Relaxed structures from a DFT study of interstitial O in a stack of amorphous SiO2 between Pt(111) electrodes

They can include metastable forms and reference structures, such as a clean host or a free molecule. Learned potentials proposed many of the starting structures, and made any amorphous part.

A periodic cell (O77Pt75Si38), relaxed in r2SCAN:
190
Lattice="10.0476 0 0 0.3865 10.0402 0 0.9044 -0.2155 30.2441" pbc="T T T"
Pt 9.501 3.054 0.012
Pt 1.155 8.379 0.003
Pt 8.832 0.356 0.122
Pt 1.477 0.981 0.111
Pt 2.198 3.654 0.122
Pt 7.592 5.08 0.084
Pt 0.349 5.72 0.082
Pt 5.634 6.984 0.084
Pt 8.557 7.707 0.086
Pt 3.786 9.038 0.062
Pt 6.463 9.875 0.069
Pt 8.365 1.982 2.226
Pt 3.846 3.278 2.231
Pt 6.457 3.98 2.238
Pt 4.595 5.921 2.219
Pt 2.68 7.807 2.226
Pt 5.705 1.223 2.252
Pt 1.875 5.212 2.323
Pt 9.961 7.261 2.31
Pt 3.031 0.537 2.371
Pt 1.054 2.549 2.38
Pt 9.188 4.614 2.381
Pt 7.275 6.615 2.404
Pt 5.361 8.584 2.373
Pt 8.047 9.286 2.377
Pt 0.727 9.89 2.372
Pt 9.75 1.467 4.519
Pt 2.816 2.266 4.528
Pt 5.423 2.851 4.472
Pt 3.512 4.845 4.518
Pt 1.488 6.695 4.525
Pt 4.555 0.114 4.593
Pt 7.197 0.795 4.562
Pt 8.03 3.499 4.592
Pt 0.725 4.06 4.627
Pt 4.257 7.412 4.601
Pt 6.93 8.145 4.644
Pt 9.617 8.778 4.605
Pt 2.303 9.22 4.555
Pt 6.189 5.49 4.678
Pt 8.854 6.118 4.681
O 1.493 0.98 5.283
Pt 8.853 0.273 6.829
Pt 4.242 1.69 6.824
Pt 6.933 2.336 6.794
Pt 3.097 6.332 6.848
Pt 1.115 8.292 6.841
Pt 6.491 9.674 6.838
Pt 9.683 2.897 6.9
Pt 2.316 3.646 6.861
Pt 4.99 4.357 6.866
Pt 10.426 5.592 6.862
Pt 8.44 7.636 6.919
Pt 3.783 9.04 6.887
Pt 7.723 4.996 7.008
Pt 5.757 7.013 6.971
Pt 1.669 1.013 7.373
Pt 5.79 1.2 9.06
Pt 8.44 1.748 9.106
Pt 3.809 3.141 9.149
Pt 1.949 5.211 9.088
Pt 2.61 7.825 9.136
Pt 5.369 8.458 9.124
Pt 8.056 9.166 9.15
Pt 6.477 3.783 9.17
Pt 9.115 4.49 9.17
Pt 9.969 7.135 9.153
Pt 10.667 9.737 9.27
Pt 1.096 2.389 9.448
Pt 4.557 5.771 9.424
Pt 2.985 0.421 9.506
Pt 7.269 6.511 9.458
O 10.297 3.738 10.782
O 4.854 9.628 10.843
Si 5.861 6.16 11.28
O 5.255 7.345 12.218
Si 10.017 3.368 12.325
O 6.437 5.045 12.316
Si 5.1 8.965 12.304
O 9.458 1.877 12.613
O 8.954 4.445 12.888
O 6.521 9.466 12.918
O 1.442 3.356 13.033
O 3.827 9.402 13.192
Si 7.476 4.669 13.501
O 1.056 0.337 13.99
Si 9.69 1.111 14.026
O 3.7 4.606 14.053
O 8.434 0.111 14.191
O 7.004 3.3 14.223
Si 2.091 4.224 14.199
O 1.122 5.495 14.324
Si 2.67 9.379 14.304
Si 7.259 9.735 14.332
O 2.068 7.889 14.394
O 7.528 5.868 14.581
O 6.046 0.918 14.991
Si 1.075 6.875 15.14
O 9.62 7.43 15.127
O 9.747 2.23 15.227
O 7.208 8.4 15.259
Si 6.43 2.409 15.453
Si 8.092 7.068 15.508
Si 3.915 4.163 15.641
O 2.382 3.526 15.682
O 3.373 9.759 15.702
O 5.086 3.135 15.972
O 7.561 2.228 16.601
O 4.028 5.468 16.58
Si 9.137 2.607 16.691
O 1.579 6.614 16.656
O 9.161 4.185 17.114
O 8.059 6.596 17.056
Si 3.547 9.438 17.262
Si 2.999 6.415 17.405
O 3.683 7.862 17.575
O 4.538 0.071 17.759
O 9.946 1.766 17.806
Si 8.167 5.231 17.905
O 1.865 0.002 18.013
O 6.668 4.604 18.023
Si 10.608 0.6 18.7
O 5.652 2.248 18.657
O 2.722 5.706 18.816
Si 5.073 0.813 19.069
O 9.847 9.526 19.139
Si 6.071 3.687 19.221
O 8.653 5.514 19.442
O 6.222 -0.039 19.879
O 4.781 4.381 19.89
O 3.804 1.036 20.079
Si 3.441 5.231 20.176
O 0.786 1.001 20.305
O 7.294 3.482 20.278
Si 9.534 0.06 20.694
Si 8.36 4.605 20.779
O 2.379 4.329 20.992
O 3.841 6.557 20.988
O 8.288 1.044 21.06
Si 6.817 0.43 21.342
O 9.784 4.069 21.317
Si 4.106 0.591 21.599
O 4.506 9.022 21.616
O 9.969 8.931 21.825
O 5.573 1.269 21.956
Si 1.138 4.433 22.027
O 7.59 5.304 22.009
Si 4.329 7.529 22.167
O 7.507 9.38 22.502
O 3.114 1.079 22.74
O 1.118 5.949 22.65
O 5.78 7.06 22.66
Si 8.883 8.721 23.047
Si 7.087 6.284 23.173
O 1.41 3.43 23.273
O 3.179 7.524 23.317
O 8.38 7.237 23.457
Si 2.024 6.537 23.875
Si 3.455 1.138 24.313
O 9.589 9.335 24.377
Si 2.29 3.701 24.612
O 2.747 5.259 24.584
O 6.619 5.561 24.562
O 3.598 2.719 24.672
O 4.691 0.176 24.806
O 1.087 7.298 24.942
O 2.14 0.573 25.052
O 5.103 7.537 25.458
Si 10.246 8.478 25.606
O 1.363 3.39 25.892
Si 5.885 6.164 25.885
Si 5.165 9.076 25.989
O 9.029 7.983 26.518
Si 2.088 0.094 26.597
O 4.915 5.122 26.65
O 11.178 9.263 26.671
O 6.591 9.173 26.778
O 3.853 9.328 26.927
O 6.98 6.562 26.999
Si 7.631 8.008 27.29
Si 1.722 2.985 27.419
O 2.004 1.38 27.557
O 3.163 3.69 27.747
Si 4.368 4.717 28.134
O 10.544 3.425 28.333
O 7.859 8.12 28.894
Pt 5.789 4.122 29.881
Pt 3.881 6.146 29.896
Pt 5.035 1.501 30.226
Pt 7.721 2.226 30.202

A periodic cell (O77Pt75Si38), relaxed in r2SCAN:
190
Lattice="10.0476 0 0 0.3865 10.0402 0 0.9044 -0.2155 30.2441" pbc="T T T"
Pt 8.873 0.281 0.046
Pt 4.156 1.628 0.032
Pt 9.479 2.948 -0.002
Pt 3.795 8.938 0.037
Pt 1.513 0.905 0.051
Pt 2.287 3.592 0.135
Pt 7.557 4.991 0.109
Pt 5.613 6.892 0.149
Pt 6.484 9.777 0.067
Pt 9.932 7.116 2.114
Pt 8.423 1.871 2.163
Pt 2.647 7.776 2.223
Pt 0.721 9.748 2.244
Pt 5.726 1.127 2.261
Pt 1.108 2.513 2.282
Pt 3.803 3.159 2.346
Pt 6.429 3.854 2.302
Pt 1.855 5.177 2.301
Pt 8.042 9.166 2.342
Pt 3.009 0.46 2.357
Pt 9.178 4.512 2.365
Pt 4.534 5.823 2.36
Pt 7.234 6.502 2.405
Pt 5.333 8.502 2.37
Pt 9.947 1.331 4.321
Pt 7.272 0.673 4.535
Pt 5.352 2.702 4.517
Pt 1.444 6.75 4.473
Pt 9.577 8.68 4.529
Pt 4.553 0.036 4.561
Pt 2.571 2.002 4.645
Pt 8.051 3.352 4.577
Pt 0.68 4.037 4.598
Pt 3.382 4.695 4.586
Pt 8.798 6.036 4.63
Pt 4.138 7.375 4.612
Pt 6.856 8.03 4.631
Pt 2.216 9.427 4.591
Pt 6.111 5.36 4.708
O 10.003 1.332 6.32
Pt 4.225 1.6 6.787
Pt 6.891 2.266 6.765
Pt 10.357 5.68 6.841
Pt 1.06 8.273 6.789
Pt 3.784 8.9 6.828
Pt 8.586 0.026 6.874
Pt 9.536 3.18 6.93
Pt 2.2 3.574 6.861
Pt 4.901 4.262 6.887
Pt 3.024 6.242 6.855
Pt 8.319 7.52 6.923
Pt 6.394 9.545 6.851
Pt 7.595 4.985 7.046
Pt 5.661 6.901 6.986
Pt 1.707 0.856 7.289
Pt 5.77 1.154 9.039
Pt 8.39 1.731 9.043
Pt 3.767 3.091 9.133
Pt 1.889 5.177 9.085
Pt 2.54 7.786 9.117
Pt 6.413 3.739 9.194
Pt 9.015 4.525 9.245
Pt 9.904 7.137 9.159
Pt 5.296 8.341 9.153
Pt 7.965 9.088 9.235
Pt 10.628 9.732 9.16
Pt 3.108 0.351 9.341
Pt 1.069 2.361 9.27
Pt 4.495 5.699 9.493
Pt 7.195 6.472 9.522
O 10.308 3.689 10.718
O 4.887 9.57 10.842
Si 5.804 6.135 11.34
Si 10.044 3.376 12.278
O 5.222 7.328 12.282
Si 5.095 8.953 12.32
O 6.415 5.032 12.364
O 9.51 1.88 12.589
O 8.964 4.445 12.831
O 6.509 9.467 12.939
O 1.466 3.421 12.992
O 3.803 9.427 13.164
Si 7.51 4.676 13.501
O 1.054 0.352 14.033
Si 9.696 1.142 14.02
O 3.694 4.672 14.075
O 8.432 0.148 14.179
O 7.054 3.312 14.242
Si 2.091 4.256 14.196
Si 2.677 9.394 14.306
Si 7.263 9.756 14.338
O 1.102 5.509 14.367
O 2.087 7.9 14.41
O 7.595 5.885 14.57
O 6.058 0.94 15.003
O 9.736 2.295 15.191
Si 1.087 6.9 15.168
O 9.642 7.48 15.16
O 7.221 8.42 15.262
Si 6.451 2.431 15.462
Si 8.113 7.095 15.512
Si 3.912 4.178 15.648
O 2.39 3.514 15.657
O 3.425 9.776 15.679
O 5.103 3.167 15.959
O 7.581 2.254 16.613
O 4.008 5.449 16.634
Si 9.152 2.664 16.669
O 1.593 6.647 16.685
O 9.156 4.235 17.118
O 8.051 6.632 17.062
Si 3.586 9.462 17.24
Si 3.012 6.449 17.434
O 3.727 7.887 17.555
O 4.565 0.109 17.745
O 10.02 1.841 17.748
Si 8.162 5.274 17.92
O 1.896 0.024 17.977
O 6.664 4.645 18.04
Si 0.594 0.655 18.638
O 5.682 2.284 18.659
O 2.73 5.807 18.876
O 9.844 9.61 19.044
Si 5.085 0.854 19.058
Si 6.068 3.728 19.236
O 8.638 5.567 19.46
O 6.222 -0.004 19.874
O 4.755 4.393 19.887
O 3.809 1.095 20.057
O 0.797 1.05 20.245
Si 3.449 5.278 20.216
O 7.277 3.549 20.312
Si 9.526 0.126 20.603
Si 8.333 4.683 20.813
O 8.29 1.11 20.998
O 2.367 4.388 21.022
O 3.912 6.565 21.059
Si 6.824 0.499 21.322
O 9.762 4.17 21.366
Si 4.105 0.657 21.581
O 4.51 9.086 21.582
O 9.966 8.972 21.702
O 5.575 1.333 21.935
O 7.538 5.376 22.037
Si 1.128 4.526 22.058
Si 4.36 7.612 22.188
O 7.54 9.474 22.495
O 3.103 1.148 22.716
O 1.145 6.053 22.651
O 5.808 7.198 22.736
Si 8.934 8.799 22.967
Si 7.118 6.397 23.204
O 1.382 3.543 23.326
O 3.194 7.65 23.319
O 8.448 7.317 23.391
Si 2.063 6.636 23.868
O 9.711 9.433 24.244
Si 3.418 1.226 24.293
O 2.819 5.362 24.548
Si 2.317 3.821 24.627
O 6.696 5.74 24.641
O 3.595 2.804 24.651
O 4.633 0.244 24.787
O 2.086 0.718 25.049
O 1.13 7.368 24.955
O 5.053 7.63 25.547
Si 10.253 8.57 25.52
O 1.43 3.599 25.96
Si 5.915 6.299 25.959
Si 5.113 9.192 26.013
O 8.933 8.073 26.268
Si 2.008 0.231 26.591
O 11.118 9.361 26.64
O 5.012 5.18 26.691
O 6.554 9.329 26.769
O 3.796 9.502 26.936
O 6.953 6.748 27.115
Si 7.658 8.198 27.23
Si 1.836 3.14 27.457
O 1.825 1.511 27.556
O 3.373 3.602 27.712
Si 4.489 4.711 28.164
O 10.857 3.801 28.513
O 8.171 8.466 28.724
Pt 5.819 4.058 29.95
Pt 3.877 6.079 29.928
Pt 2.056 8.099 30.141
Pt 7.714 2.136 30.217
Pt 1.177 5.419 30.166
Pt 9.383 7.461 30.231

A periodic cell (O77Pt75Si38), relaxed in r2SCAN:
190
Lattice="10.0476 0 0 0.3865 10.0402 0 0.9044 -0.2155 30.2441" pbc="T T T"
Pt 1.55 0.795 0.012
Pt 6.863 2.198 0.027
Pt 6.57 9.552 0.04
Pt 8.916 0.127 0.058
Pt 9.547 2.824 0.053
Pt 7.631 4.844 0.132
Pt 5.742 6.813 0.079
Pt 8.477 7.505 0.126
Pt 2.366 3.421 0.181
Pt 3.149 0.375 2.213
Pt 8.541 1.751 2.243
Pt 10.096 7.004 2.24
Pt 2.766 7.656 2.155
Pt 0.776 9.707 2.232
Pt 5.837 1.031 2.281
Pt 1.976 5.032 2.317
Pt 4.651 5.697 2.318
Pt 5.439 8.397 2.312
Pt 1.189 2.352 2.396
Pt 3.916 3.039 2.352
Pt 6.558 3.733 2.354
Pt 9.299 4.393 2.402
Pt 7.339 6.383 2.432
Pt 8.138 9.06 2.374
Pt 2.351 9.326 4.309
Pt 7.429 0.583 4.546
Pt 1.592 6.616 4.5
Pt 5.083 9.966 4.532
Pt 10.109 1.221 4.602
Pt 5.437 2.588 4.556
Pt 8.159 3.235 4.612
Pt 0.824 3.92 4.624
Pt 3.551 4.638 4.586
Pt 4.299 7.312 4.576
Pt 7.011 7.944 4.642
Pt 9.73 8.561 4.558
Pt 2.717 1.892 4.66
Pt 6.248 5.28 4.706
Pt 8.93 5.913 4.67
O 2.361 9.302 6.305
Pt 8.981 0.102 6.822
Pt 4.307 1.457 6.841
Pt 6.995 2.141 6.8
Pt 2.395 3.559 6.832
Pt 3.189 6.202 6.831
Pt 9.682 2.811 6.867
Pt 5.07 4.154 6.886
Pt 10.439 5.397 6.906
Pt 1.013 7.939 6.879
Pt 4.204 8.799 6.878
Pt 6.732 9.484 6.851
Pt 7.77 4.789 7.039
Pt 5.908 6.774 7.023
Pt 8.489 7.396 6.964
Pt 1.616 1.038 7.295
Pt 5.904 1.058 9.066
Pt 8.538 1.633 9.113
Pt 3.893 3.034 9.14
Pt 2.052 5.127 9.084
Pt 2.725 7.716 9.075
Pt 6.523 3.646 9.224
Pt 9.133 4.361 9.243
Pt 5.54 8.301 9.181
Pt 8.219 9.03 9.176
Pt 0.775 9.641 9.178
Pt 3.098 0.334 9.303
Pt 1.151 2.485 9.311
Pt 10.038 6.975 9.27
Pt 4.653 5.655 9.443
Pt 7.37 6.371 9.565
O 10.36 3.741 10.827
O 4.919 9.602 10.774
Si 5.864 6.161 11.327
O 5.232 7.364 12.224
Si 5.045 8.984 12.273
Si 10.014 3.395 12.357
O 6.393 5.066 12.398
O 9.459 1.896 12.612
O 8.925 4.464 12.891
O 3.683 9.405 13.04
O 6.41 9.533 12.961
O 1.414 3.408 13.114
Si 7.471 4.706 13.55
Si 9.632 1.157 14.046
O 0.988 0.359 14.065
O 8.358 0.175 14.193
O 3.609 4.72 14.169
Si 2.609 9.371 14.24
O 6.992 3.347 14.281
Si 2.017 4.271 14.308
O 1.989 7.888 14.349
Si 7.184 9.797 14.357
O 1 5.502 14.473
O 7.548 5.916 14.615
O 5.995 0.983 15.034
O 9.665 2.325 15.204
Si 1.017 6.933 15.201
O 9.577 7.525 15.219
O 7.142 8.452 15.266
Si 6.391 2.468 15.503
Si 8.043 7.139 15.553
O 3.441 9.698 15.579
Si 3.856 4.222 15.736
O 2.339 3.544 15.769
O 5.051 3.208 16.011
O 7.526 2.289 16.648
Si 9.089 2.729 16.68
O 3.962 5.492 16.721
O 1.571 6.745 16.71
O 9.065 4.304 17.124
O 7.953 6.691 17.105
Si 3.56 9.5 17.163
Si 2.971 6.522 17.489
O 4.527 0.19 17.639
O 3.704 7.953 17.597
O 1.851 0.11 17.826
O 9.993 1.949 17.754
Si 8.07 5.325 17.953
O 6.578 4.684 18.071
Si 10.615 0.703 18.554
O 5.625 2.315 18.677
O 2.66 5.909 18.937
O 9.803 9.651 18.897
Si 5.02 0.869 18.998
Si 5.981 3.76 19.263
O 8.536 5.614 19.498
O 6.141 -0.023 19.798
O 4.647 4.405 19.892
O 3.722 1.059 19.974
O 0.753 1.03 20.174
O 7.182 3.593 20.35
Si 3.369 5.317 20.259
Si 9.454 0.125 20.471
O 8.217 1.112 20.865
Si 8.227 4.733 20.856
O 2.266 4.431 21.042
O 3.877 6.559 21.141
Si 6.753 0.513 21.23
O 9.661 4.235 21.408
Si 4.021 0.681 21.514
O 9.874 8.953 21.544
O 4.439 9.112 21.582
O 5.5 1.356 21.835
Si 1.034 4.593 22.084
O 7.414 5.401 22.087
Si 4.299 7.656 22.234
O 7.485 9.513 22.418
O 2.994 1.242 22.599
O 1.078 6.126 22.656
O 5.741 7.264 22.82
Si 8.89 8.832 22.849
Si 7.068 6.464 23.247
O 8.421 7.362 23.31
O 3.111 7.733 23.341
O 1.273 3.626 23.369
Si 1.987 6.705 23.882
O 9.72 9.492 24.076
Si 3.267 1.292 24.186
O 2.763 5.434 24.547
O 4.433 0.234 24.621
O 3.51 2.852 24.59
Si 2.255 3.896 24.638
O 6.742 5.88 24.738
O 1.927 0.839 24.965
O 11.084 7.423 24.965
Si 10.14 8.662 25.419
O 4.942 7.643 25.564
Si 4.949 9.242 25.891
O 1.428 3.703 26.013
Si 5.918 6.418 26.043
O 8.747 8.236 26.071
Si 1.868 0.315 26.498
O 6.387 9.523 26.58
O 10.959 9.478 26.556
O 5.124 5.211 26.768
O 3.633 9.545 26.812
Si 7.556 8.505 27.123
O 6.865 7.027 27.215
O 1.767 1.559 27.519
Si 1.875 3.182 27.477
O 3.441 3.577 27.684
Si 4.566 4.648 28.19
O 8.217 9.084 28.443
O 10.965 3.814 28.614
Pt 5.893 3.935 29.968
Pt 3.961 5.953 29.993
Pt 5.146 1.251 30.211
Pt 1.24 5.325 30.236
Pt 2.076 7.969 30.165
Pt 4.75 8.596 30.183

A periodic cell (O77Pt75Si38), relaxed in r2SCAN:
190
Lattice="10.0476 0 0 0.3865 10.0402 0 0.9044 -0.2155 30.2441" pbc="T T T"
Pt 1.111 8.133 0.009
Pt 4.141 1.387 0.099
Pt 6.753 2.11 0.102
Pt 9.433 2.729 0.059
Pt 5.658 6.736 0.117
Pt 8.375 7.401 0.121
Pt 3.768 8.766 0.063
Pt 6.49 9.448 0.082
Pt 8.853 0.045 0.159
Pt 1.463 0.712 0.15
Pt 2.248 3.351 0.181
Pt 7.518 4.736 0.163
Pt 10.037 6.937 2.226
Pt 8.443 1.685 2.311
Pt 9.256 4.367 2.341
Pt 1.896 5.022 2.32
Pt 2.7 7.648 2.309
Pt 3.018 0.286 2.426
Pt 5.742 0.943 2.368
Pt 1.042 2.304 2.426
Pt 3.703 2.99 2.365
Pt 6.397 3.618 2.425
Pt 4.548 5.643 2.386
Pt 7.234 6.232 2.448
Pt 5.373 8.328 2.358
Pt 8.08 8.872 2.371
Pt 0.715 9.62 2.417
Pt 7.354 0.3 4.513
Pt 5.102 2.56 4.558
Pt 8.224 3.331 4.561
Pt 1.519 6.572 4.56
Pt 9.645 8.451 4.607
Pt 4.981 9.893 4.621
Pt 9.965 1.166 4.68
Pt 2.537 1.836 4.694
Pt 0.773 3.911 4.651
Pt 3.388 4.602 4.655
Pt 8.873 5.897 4.66
Pt 4.189 7.233 4.669
Pt 6.881 7.781 4.65
Pt 2.243 9.238 4.675
Pt 6.126 5.156 4.767
O 6.892 2.081 5.338
Pt 8.78 0.046 6.89
Pt 4.193 1.436 6.913
Pt 9.52 2.752 6.917
Pt 2.248 3.404 6.927
Pt 10.37 5.409 6.889
Pt 3.054 6.08 6.943
Pt 8.389 7.39 6.936
Pt 1.085 8.086 6.869
Pt 3.804 8.801 6.868
Pt 6.5 9.445 6.881
Pt 4.953 4.092 7.011
Pt 5.715 6.742 6.986
Pt 1.437 0.763 7.053
Pt 7.639 4.732 7.077
Pt 6.788 2.01 7.365
Pt 5.325 8.225 9.107
Pt 2.937 0.253 9.188
Pt 1.048 2.213 9.24
Pt 3.792 2.954 9.218
Pt 9.05 4.298 9.221
Pt 1.921 5.047 9.156
Pt 9.948 6.948 9.172
Pt 2.595 7.653 9.164
Pt 8.036 8.975 9.187
Pt 10.671 9.557 9.244
Pt 8.475 1.545 9.362
Pt 5.803 0.995 9.522
Pt 6.419 3.654 9.463
Pt 7.259 6.338 9.494
Pt 4.524 5.601 9.555
O 10.463 3.664 10.709
O 5.045 9.711 10.781
Si 5.862 6.176 11.335
O 5.306 7.44 12.201
Si 10.124 3.426 12.275
Si 5.181 9.062 12.272
O 6.459 5.136 12.428
O 9.58 1.94 12.61
O 9.021 4.505 12.766
O 6.566 9.571 12.944
O 1.524 3.506 13.025
O 3.833 9.494 13.063
Si 7.598 4.746 13.507
O 1.121 0.437 14.069
Si 9.755 1.221 14.054
O 3.695 4.823 14.125
O 8.49 0.227 14.212
O 7.147 3.376 14.241
Si 2.11 4.344 14.248
Si 2.718 9.417 14.226
O 2.068 7.94 14.251
O 1.072 5.555 14.442
Si 7.316 9.837 14.353
O 7.721 5.94 14.587
O 6.109 1.022 15.012
Si 1.124 6.996 15.15
O 9.775 2.393 15.21
O 9.689 7.595 15.221
O 7.256 8.483 15.249
Si 6.505 2.516 15.459
Si 8.163 7.173 15.54
O 3.499 9.669 15.609
O 2.444 3.585 15.69
Si 3.954 4.28 15.676
O 5.16 3.272 15.922
O 7.613 2.341 16.63
O 1.707 6.823 16.647
Si 9.18 2.766 16.691
O 4.058 5.518 16.7
O 8.051 6.714 17.088
O 9.155 4.329 17.174
Si 3.613 9.502 17.196
Si 3.067 6.547 17.472
O 3.815 7.964 17.648
O 4.553 0.247 17.654
O 10.063 1.944 17.752
O 1.882 0.071 17.856
Si 8.138 5.362 17.963
O 6.639 4.732 18.061
Si 0.605 0.696 18.575
O 5.636 2.386 18.658
O 2.694 5.9 18.892
O 9.82 9.67 18.927
Si 5.047 0.938 19.006
Si 6.021 3.821 19.254
O 8.567 5.668 19.518
O 6.176 0.055 19.8
O 4.704 4.484 19.903
O 3.755 1.12 19.992
O 0.792 1.032 20.194
Si 3.396 5.365 20.244
O 7.218 3.632 20.342
Si 9.481 0.148 20.501
O 8.256 1.149 20.899
Si 8.257 4.77 20.867
O 2.303 4.477 21.041
O 3.858 6.645 21.097
Si 6.78 0.565 21.243
O 9.696 4.262 21.398
Si 4.052 0.737 21.533
O 9.885 8.979 21.58
O 4.469 9.168 21.609
O 5.531 1.411 21.852
Si 1.064 4.625 22.08
O 7.449 5.414 22.115
Si 4.303 7.699 22.226
O 7.484 9.537 22.414
O 3.018 1.302 22.61
O 1.09 6.156 22.655
O 5.734 7.259 22.805
Si 8.881 8.86 22.872
Si 7.062 6.479 23.267
O 8.404 7.394 23.343
O 3.118 7.76 23.338
O 1.294 3.657 23.365
Si 1.99 6.739 23.886
O 9.686 9.526 24.112
Si 3.263 1.327 24.202
O 4.428 0.265 24.628
O 3.494 2.882 24.635
O 2.754 5.469 24.568
Si 2.241 3.931 24.658
O 6.715 5.904 24.76
O 1.919 0.854 24.963
O 11.077 7.46 24.958
Si 10.132 8.687 25.442
O 4.923 7.671 25.58
Si 4.944 9.273 25.899
O 1.381 3.742 26.017
Si 5.895 6.445 26.071
O 8.757 8.25 26.125
Si 1.863 0.344 26.504
O 6.389 9.549 26.569
O 10.963 9.495 26.572
O 5.1 5.25 26.82
O 3.635 9.589 26.826
Si 7.543 8.535 27.149
O 6.846 7.06 27.236
O 1.736 1.591 27.513
Si 1.821 3.21 27.481
O 3.376 3.633 27.694
Si 4.516 4.672 28.228
O 8.156 9.144 28.48
O 10.895 3.797 28.634
Pt 5.783 3.868 30.01
Pt 3.884 5.918 30.059
Pt 1.159 5.258 30.223

A periodic cell (O77Pt75Si38), relaxed in r2SCAN:
190
Lattice="10.0476 0 0 0.3865 10.0402 0 0.9044 -0.2155 30.2441" pbc="T T T"
Pt 6.793 2.305 0.022
Pt 8.87 0.241 0.145
Pt 1.489 0.842 0.13
Pt 4.16 1.549 0.059
Pt 9.467 2.886 0.083
Pt 2.283 3.47 0.146
Pt 7.54 4.927 0.136
Pt 5.598 6.837 0.145
Pt 6.488 9.728 0.094
Pt 9.941 7.064 2.035
Pt 2.667 7.741 2.115
Pt 1.862 5.099 2.182
Pt 5.748 1.075 2.298
Pt 8.457 1.827 2.296
Pt 6.442 3.801 2.348
Pt 3.029 0.393 2.383
Pt 1.091 2.433 2.419
Pt 3.8 3.096 2.359
Pt 9.192 4.471 2.397
Pt 4.535 5.771 2.351
Pt 7.243 6.458 2.404
Pt 5.348 8.451 2.366
Pt 8.067 9.105 2.381
Pt 0.725 9.738 2.386
Pt 1.496 6.703 4.237
Pt 7.301 0.657 4.548
Pt 4.576 -0.011 4.582
Pt 5.33 2.657 4.551
Pt 8.035 3.314 4.633
Pt 0.698 4.026 4.636
Pt 3.416 4.698 4.574
Pt 8.837 5.991 4.638
Pt 4.185 7.351 4.618
Pt 6.922 8 4.636
Pt 9.628 8.645 4.595
Pt 2.238 9.363 4.63
Pt 9.992 1.304 4.658
Pt 2.606 1.994 4.665
Pt 6.135 5.33 4.718
O 1.454 6.701 6.293
Pt 4.168 1.544 6.84
Pt 6.838 2.199 6.839
Pt 3.802 8.921 6.849
Pt 6.487 9.562 6.821
Pt 8.747 0.249 6.869
Pt 9.512 2.83 6.919
Pt 2.247 3.602 6.858
Pt 5.003 4.188 6.926
Pt 3.326 6.195 6.92
Pt 8.455 7.533 6.9
Pt 10.179 5.368 6.973
Pt 5.839 6.898 6.994
Pt 1.055 8.532 6.957
Pt 1.474 1.002 7.085
Pt 7.605 4.847 7.073
Pt 5.746 1.105 9.087
Pt 3.762 3.09 9.141
Pt 1.953 5.191 9.068
Pt 2.599 7.779 9.118
Pt 5.351 8.369 9.118
Pt 2.935 0.384 9.218
Pt 8.364 1.706 9.206
Pt 9.957 7.101 9.155
Pt 8.048 9.105 9.155
Pt 1.033 2.377 9.264
Pt 6.394 3.688 9.303
Pt 8.999 4.399 9.291
Pt 10.646 9.767 9.339
Pt 4.567 5.7 9.521
Pt 7.262 6.464 9.506
O 10.366 3.687 10.748
O 4.898 9.646 10.777
Si 5.865 6.182 11.345
O 5.283 7.406 12.244
Si 10.075 3.376 12.304
Si 5.113 9.03 12.264
O 6.454 5.096 12.396
O 9.537 1.883 12.61
O 8.991 4.452 12.834
O 6.51 9.562 12.914
O 1.489 3.426 13.03
O 3.804 9.466 13.111
Si 7.546 4.693 13.518
Si 9.712 1.156 14.049
O 1.072 0.368 14.072
O 3.693 4.719 14.093
O 8.441 0.172 14.197
O 7.074 3.322 14.235
Si 2.098 4.282 14.227
O 2.086 7.9 14.333
Si 2.696 9.391 14.273
Si 7.264 9.789 14.328
O 1.087 5.518 14.393
O 7.648 5.881 14.605
O 6.069 0.963 15.025
O 9.747 2.317 15.212
Si 1.1 6.933 15.152
O 9.659 7.525 15.171
O 7.218 8.428 15.216
Si 6.464 2.458 15.466
Si 8.132 7.125 15.518
O 2.413 3.554 15.691
Si 3.933 4.225 15.662
O 3.466 9.704 15.652
O 5.123 3.21 15.952
O 7.585 2.293 16.626
O 4.04 5.499 16.644
Si 9.155 2.703 16.685
O 1.634 6.717 16.664
O 9.156 4.277 17.127
O 8.06 6.681 17.074
Si 3.59 9.474 17.231
Si 3.029 6.483 17.447
O 3.741 7.917 17.628
O 4.55 0.162 17.726
O 10.013 1.886 17.776
O 1.881 0.062 17.915
Si 8.16 5.316 17.928
O 6.66 4.691 18.043
Si 0.594 0.672 18.623
O 5.645 2.337 18.651
O 2.711 5.797 18.863
Si 5.066 0.897 19.046
O 9.841 9.624 19.016
Si 6.06 3.769 19.235
O 8.631 5.599 19.473
O 6.214 0.038 19.844
O 4.763 4.447 19.909
O 3.796 1.113 20.057
O 0.807 1.033 20.238
Si 3.433 5.304 20.217
O 7.279 3.562 20.297
Si 9.525 0.12 20.582
Si 8.328 4.695 20.814
O 8.296 1.114 20.982
O 2.366 4.405 21.034
O 3.861 6.617 21.039
Si 6.821 0.52 21.295
O 9.758 4.181 21.364
Si 4.104 0.685 21.582
O 4.511 9.115 21.601
O 9.948 8.96 21.675
O 5.578 1.358 21.92
O 7.525 5.367 22.046
Si 1.119 4.541 22.064
Si 4.336 7.635 22.185
O 7.519 9.472 22.452
O 1.13 6.069 22.649
O 3.102 1.186 22.715
O 5.778 7.184 22.721
Si 8.909 8.8 22.938
Si 7.093 6.398 23.201
O 1.364 3.565 23.341
O 3.173 7.671 23.32
O 8.42 7.324 23.376
Si 2.041 6.657 23.869
O 9.68 9.445 24.213
Si 3.39 1.247 24.298
Si 2.295 3.845 24.645
O 2.797 5.387 24.558
O 6.674 5.756 24.644
O 3.568 2.822 24.67
O 4.595 0.25 24.791
O 1.095 7.387 24.947
O 2.05 0.742 25.041
Si 10.207 8.587 25.499
O 5.013 7.63 25.556
O 1.413 3.635 25.986
Si 5.886 6.303 25.964
Si 5.065 9.196 26.017
O 8.878 8.095 26.236
Si 1.957 0.247 26.581
O 11.064 9.382 26.621
O 5.003 5.161 26.689
O 6.502 9.34 26.778
O 3.74 9.51 26.93
O 6.917 6.762 27.123
Si 7.619 8.216 27.223
Si 1.823 3.144 27.473
O 1.761 1.519 27.555
O 3.378 3.554 27.714
Si 4.482 4.678 28.158
O 10.881 3.805 28.569
O 8.163 8.489 28.704
Pt 5.8 4 29.948
Pt 3.855 6.026 29.912
Pt 1.129 5.359 30.109
Pt 2.03 8.077 30.125
Pt 9.348 7.433 30.219
Pt 4.696 8.68 30.224
